Relaxed structures from a DFT study of N on O's site in HfZrO4 (Pc); polar orthorhombic phase, Hf and Zr in alternate (001) planes, on the O site with 2 Zr at 2.04 to 2.16 Å and 1 Hf at 2.13 Å

They can include metastable forms, forms that only their symmetry keeps from distorting, and reference structures, such as a clean host or a free molecule. Many lattices were held, and may come from another functional. Learned potentials proposed many of the starting structures, and made any amorphous part.

A supercell with the defect (24 Hf, 1 N, 95 O and 24 Zr atoms, charge +3), relaxed in r2SCAN:
144
Lattice="-5.2731 -10.1022 5.0861 -5.25 5.0511 -10.1482 5.2808 -5.0511 -10.1641" pbc="T T T"
Zr -0.143 -1.162 -17.76
O -1.376 -4.854 -16.465
O -1.396 0.18 -16.478
O -0.744 -2.209 -15.948
Hf -2.407 -6.241 -15.214
Hf 0.199 -3.88 -15.234
Hf -2.461 -1.2 -15.232
O -1.203 0.164 -13.962
O -3.825 -5.042 -13.936
O -1.143 -4.893 -13.938
O -3.83 -0.194 -13.916
O -4.527 -7.886 -13.445
O -1.928 -7.196 -13.39
O 0.68 -2.889 -13.415
O -2.032 -2.203 -13.44
Zr -2.762 -8.92 -12.685
Zr -0.101 -6.257 -12.663
Zr 2.496 -3.876 -12.709
Zr -0.151 -1.188 -12.697
Zr -2.749 1.213 -12.675
Zr -5.394 -6.258 -12.648
Zr -2.613 -3.937 -12.598
O -4.03 -10.289 -11.408
O -1.387 -9.919 -11.412
O -3.997 -5.228 -11.389
O 1.253 -5.229 -11.399
O -1.363 -4.905 -11.364
O 3.883 -4.841 -11.425
O -1.392 0.181 -11.404
O -4.007 -0.091 -11.339
O -3.443 -2.759 -11.051
O -5.983 -7.261 -10.874
O 1.912 -2.847 -10.883
O -5.994 -2.179 -10.933
O -0.772 -2.244 -10.923
O -3.335 2.238 -10.861
O -3.348 -7.919 -10.85
O -0.711 -7.253 -10.823
Hf -2.452 -11.276 -10.163
Hf 2.84 -6.207 -10.169
Hf -5.082 -3.86 -10.152
Hf 0.21 -3.858 -10.156
Hf -2.451 -1.149 -10.158
Hf -5.09 -8.955 -10.148
Hf 0.19 -8.939 -10.139
Hf -2.448 -6.271 -10.1
Hf -5.061 1.262 -10.071
O -3.849 -10.31 -8.896
O -1.21 -9.918 -8.901
O -3.812 -5.215 -8.875
O 1.44 -5.25 -8.881
O -6.447 -4.861 -8.885
O -1.178 -4.848 -8.893
O 4.072 -4.846 -8.892
O -3.802 -0.165 -8.86
O -6.448 0.191 -8.869
O -1.169 0.193 -8.892
O -1.932 -12.277 -8.355
O -4.55 -7.925 -8.367
O 3.336 -7.227 -8.36
O 0.711 -2.896 -8.35
O -4.528 -2.845 -8.396
O -7.172 -2.181 -8.362
O -1.92 -2.181 -8.4
O 0.679 -7.95 -8.273
O -7.183 -7.216 -8.344
O -4.539 2.194 -8.302
O -1.897 -7.201 -8.249
Zr -0.152 -11.329 -7.671
Zr -0.083 -6.165 -7.684
Zr -2.806 -8.93 -7.644
Zr 2.506 -8.916 -7.605
Zr -5.412 -6.235 -7.619
Zr -8.029 -3.87 -7.6
Zr 2.502 -3.854 -7.598
Zr -2.769 -3.845 -7.612
Zr -5.395 -1.164 -7.613
Zr -0.164 -1.21 -7.626
Zr -2.753 1.19 -7.587
O 1.3 -10.424 -6.37
O -1.387 -9.91 -6.368
O -4.037 -10.281 -6.337
O 1.213 -5.257 -6.312
O -9.292 -5.23 -6.326
O -4.057 -5.214 -6.331
O -6.655 -4.86 -6.326
O -1.41 -4.946 -6.347
O -4.024 -0.197 -6.315
O -1.385 0.166 -6.333
O -0.71 -12.281 -5.805
O -3.315 -7.882 -5.821
O 1.824 -7.943 -5.756
O -5.969 -7.247 -5.802
O -8.588 -2.879 -5.763
O -3.359 -2.866 -5.793
O 1.903 -2.869 -5.774
O -5.995 -2.186 -5.795
O -0.749 -2.244 -5.827
O -3.357 2.19 -5.777
O -0.69 -7.233 -5.414
Hf 0.174 -9.168 -5.201
Hf 0.195 -13.975 -5.085
Hf -2.45 -11.304 -5.083
Hf -5.071 -8.916 -5.075
Hf -7.706 -6.203 -5.058
Hf -2.594 -6.129 -5.118
Hf -5.119 -3.857 -5.076
Hf 0.172 -3.879 -5.059
Hf -2.456 -1.173 -5.071
N -0.396 -7.418 -4.006
O -3.846 -10.327 -3.814
O -1.195 -9.968 -3.816
O -9.099 -5.229 -3.794
O -3.85 -5.242 -3.791
O -6.464 -4.851 -3.793
O -1.279 -4.831 -3.798
O -3.823 -0.193 -3.798
O -1.191 0.192 -3.82
O -1.715 -7.368 -3.385
O -1.94 -12.276 -3.26
O -4.443 -7.891 -3.303
O -7.158 -7.233 -3.269
O -4.58 -2.885 -3.272
O 0.682 -2.899 -3.256
O -1.941 -2.145 -3.253
Zr -2.827 -9.043 -2.511
Zr -5.42 -6.238 -2.513
Zr -2.817 -3.815 -2.522
Zr -0.142 -1.168 -2.537
Zr -0.152 -5.976 -2.396
O -4.029 -10.318 -1.261
O -1.394 -9.915 -1.245
O -4.037 -5.235 -1.243
O -1.422 -4.808 -1.227
O -3.355 -7.907 -0.766
O -5.996 -7.263 -0.716
O -3.379 -2.827 -0.707
O -0.724 -2.165 -0.703
Hf -2.453 -11.289 0.016
Hf -5.088 -8.942 -0.001
Hf -2.473 -6.235 0.021
O -3.833 -10.296 1.263
O -3.836 -5.221 1.271
O -4.551 -7.936 1.779
